Relaxed structures from a DFT study of CH3CHC adsorbed on Ir(111)

They can include metastable forms and reference structures, such as a clean host or a free molecule. Learned potentials proposed many of the starting structures, and made any amorphous part.

A slab (C3H4Ir96), relaxed in rev-vdW-DF2 with the first 64 atoms held:
103
Lattice="10.9144 0 0 -5.4572 9.4522 0 0 0 27.5" pbc="T T F"
Ir 1.364 0.788 6
Ir 4.093 0.788 6
Ir 6.822 0.788 6
Ir 9.55 0.788 6
Ir 0 3.151 6
Ir 2.729 3.151 6
Ir 5.457 3.151 6
Ir 8.186 3.151 6
Ir -1.364 5.514 6
Ir 1.364 5.514 6
Ir 4.093 5.514 6
Ir 6.822 5.514 6
Ir -2.729 7.877 6
Ir 0 7.877 6
Ir 2.729 7.877 6
Ir 5.457 7.877 6
Ir 0 0 8.228
Ir 2.729 0 8.228
Ir 5.457 0 8.228
Ir 8.186 0 8.228
Ir -1.364 2.363 8.228
Ir 1.364 2.363 8.228
Ir 4.093 2.363 8.228
Ir 6.822 2.363 8.228
Ir -2.729 4.726 8.228
Ir 0 4.726 8.228
Ir 2.729 4.726 8.228
Ir 5.457 4.726 8.228
Ir -4.093 7.089 8.228
Ir -1.364 7.089 8.228
Ir 1.364 7.089 8.228
Ir 4.093 7.089 8.228
Ir 0 1.575 10.456
Ir 2.729 1.575 10.456
Ir 5.457 1.575 10.456
Ir 8.186 1.575 10.456
Ir -1.364 3.938 10.456
Ir 1.364 3.938 10.456
Ir 4.093 3.938 10.456
Ir 6.822 3.938 10.456
Ir -2.729 6.301 10.456
Ir 0 6.301 10.456
Ir 2.729 6.301 10.456
Ir 5.457 6.301 10.456
Ir -4.093 8.665 10.456
Ir -1.364 8.665 10.456
Ir 1.364 8.665 10.456
Ir 4.093 8.665 10.456
Ir 1.364 0.788 12.684
Ir 4.093 0.788 12.684
Ir 6.822 0.788 12.684
Ir 9.55 0.788 12.684
Ir 0 3.151 12.684
Ir 2.729 3.151 12.684
Ir 5.457 3.151 12.684
Ir 8.186 3.151 12.684
Ir -1.364 5.514 12.684
Ir 1.364 5.514 12.684
Ir 4.093 5.514 12.684
Ir 6.822 5.514 12.684
Ir -2.729 7.877 12.684
Ir 0 7.877 12.684
Ir 2.729 7.877 12.684
Ir 5.457 7.877 12.684
Ir 0.005 0 14.908
Ir 5.458 -0.001 14.901
Ir 8.19 0.005 14.894
Ir -1.356 2.376 14.915
Ir 1.372 2.359 14.896
Ir 4.103 2.362 14.895
Ir 6.838 2.375 14.913
Ir -2.73 4.727 14.889
Ir -0.005 4.714 14.915
Ir 2.732 4.722 14.908
Ir 5.469 4.729 14.898
Ir -1.365 7.069 14.913
Ir 1.363 7.084 14.892
Ir 4.099 7.085 14.898
Ir 6.824 7.077 14.897
Ir -2.722 9.444 14.895
Ir 0.031 1.549 17.085
Ir 8.202 1.528 17.073
Ir 2.748 1.563 17.081
Ir 5.469 1.568 17.084
Ir 1.401 3.924 17.086
Ir 4.111 3.924 17.085
Ir 0.049 6.31 17.074
Ir 2.736 6.298 17.082
Ir 5.426 6.319 17.076
Ir -4.07 8.654 17.084
Ir -1.352 8.656 17.084
Ir 1.376 8.657 17.08
Ir 4.1 8.659 17.082
Ir -1.287 3.895 17.178
Ir 6.778 3.91 17.175
Ir -2.724 6.349 17.174
C 8.14 4.746 18.382
C -1.851 4.24 19.335
H 8.102 2.339 19.729
H -1.151 4.972 19.755
C 8.8 3.045 20.206
H -1.177 2.517 20.435
H 8.355 3.376 21.16

A slab (C3H4Ir96), relaxed in rev-vdW-DF2 with the first 64 atoms held:
103
Lattice="10.9144 0 0 -5.4572 9.4522 0 0 0 27.5" pbc="T T F"
Ir 1.364 0.788 6
Ir 4.093 0.788 6
Ir 6.822 0.788 6
Ir 9.55 0.788 6
Ir 0 3.151 6
Ir 2.729 3.151 6
Ir 5.457 3.151 6
Ir 8.186 3.151 6
Ir -1.364 5.514 6
Ir 1.364 5.514 6
Ir 4.093 5.514 6
Ir 6.822 5.514 6
Ir -2.729 7.877 6
Ir 0 7.877 6
Ir 2.729 7.877 6
Ir 5.457 7.877 6
Ir 0 0 8.228
Ir 2.729 0 8.228
Ir 5.457 0 8.228
Ir 8.186 0 8.228
Ir -1.364 2.363 8.228
Ir 1.364 2.363 8.228
Ir 4.093 2.363 8.228
Ir 6.822 2.363 8.228
Ir -2.729 4.726 8.228
Ir 0 4.726 8.228
Ir 2.729 4.726 8.228
Ir 5.457 4.726 8.228
Ir -4.093 7.089 8.228
Ir -1.364 7.089 8.228
Ir 1.364 7.089 8.228
Ir 4.093 7.089 8.228
Ir 0 1.575 10.456
Ir 2.729 1.575 10.456
Ir 5.457 1.575 10.456
Ir 8.186 1.575 10.456
Ir -1.364 3.938 10.456
Ir 1.364 3.938 10.456
Ir 4.093 3.938 10.456
Ir 6.822 3.938 10.456
Ir -2.729 6.301 10.456
Ir 0 6.301 10.456
Ir 2.729 6.301 10.456
Ir 5.457 6.301 10.456
Ir -4.093 8.665 10.456
Ir -1.364 8.665 10.456
Ir 1.364 8.665 10.456
Ir 4.093 8.665 10.456
Ir 1.364 0.788 12.684
Ir 4.093 0.788 12.684
Ir 6.822 0.788 12.684
Ir 9.55 0.788 12.684
Ir 0 3.151 12.684
Ir 2.729 3.151 12.684
Ir 5.457 3.151 12.684
Ir 8.186 3.151 12.684
Ir -1.364 5.514 12.684
Ir 1.364 5.514 12.684
Ir 4.093 5.514 12.684
Ir 6.822 5.514 12.684
Ir -2.729 7.877 12.684
Ir 0 7.877 12.684
Ir 2.729 7.877 12.684
Ir 5.457 7.877 12.684
Ir 0.002 0.001 14.905
Ir -1.364 2.362 14.9
Ir 1.364 2.36 14.903
Ir 4.095 2.353 14.898
Ir 6.823 2.354 14.902
Ir -2.719 4.729 14.902
Ir 0.003 4.726 14.886
Ir 2.727 4.725 14.902
Ir 5.459 4.725 14.893
Ir -4.083 7.093 14.897
Ir -1.347 7.089 14.911
Ir 1.364 7.09 14.906
Ir 4.093 7.092 14.902
Ir -2.716 9.445 14.922
Ir 0.008 9.436 14.912
Ir 2.729 9.448 14.888
Ir -0.003 1.578 17.082
Ir 2.723 1.587 17.08
Ir 5.461 1.613 17.078
Ir 8.185 1.56 17.077
Ir -1.351 3.949 17.077
Ir 1.359 3.946 17.08
Ir 4.102 3.93 17.079
Ir 6.836 3.93 17.081
Ir -2.761 6.279 17.079
Ir 2.786 6.268 17.087
Ir 5.47 6.297 17.079
Ir -4.106 8.662 17.082
Ir 4.086 8.666 17.081
Ir 0.025 6.268 17.186
Ir -1.435 8.703 17.213
Ir 1.413 8.659 17.189
C 0.075 7.839 18.427
C -0.857 8.355 19.361
H 5.561 0.807 19.738
H -1.562 7.629 19.786
C 4.86 0.108 20.221
H 3.923 0.639 20.44
H -0.156 9.239 21.182
